Relaxed surfaces of PdPt5 (P-3m1)

Miller indices refer to the conventional cell with roughly a = 2.8 Å, c = 54.7 Å. A slab's termination, or an adsorbate's site, needn't be the most stable one. Unless it was free, the lattice is the bulk crystal's, which may come from another functional.

A (0001) slab (4 Pd and 20 Pt atoms, net moment 7.4 μB), relaxed in r2SCAN:
24
Lattice="2.786 0 0 -1.393 2.4128 0 0 0 66.5308" pbc="T T F"
Pd 0 1.609 7.145
Pd 0 0 9.388
Pt 1.393 0.804 11.633
Pt 0 1.609 13.916
Pt 0 0 16.195
Pt 1.393 0.804 18.472
Pt 0 1.609 20.748
Pt 0 0 23.024
Pt 1.393 0.804 25.3
Pt 0 1.609 27.576
Pt 0 0 29.852
Pt 1.393 0.804 32.128
Pt 0 1.609 34.403
Pt 0 0 36.679
Pt 1.393 0.804 38.955
Pt 0 1.609 41.231
Pt 0 0 43.506
Pt 1.393 0.804 45.782
Pt 0 1.609 48.059
Pt 0 0 50.336
Pt 1.393 0.804 52.615
Pt 0 1.609 54.898
Pd 0 0 57.142
Pd 1.393 0.804 59.386
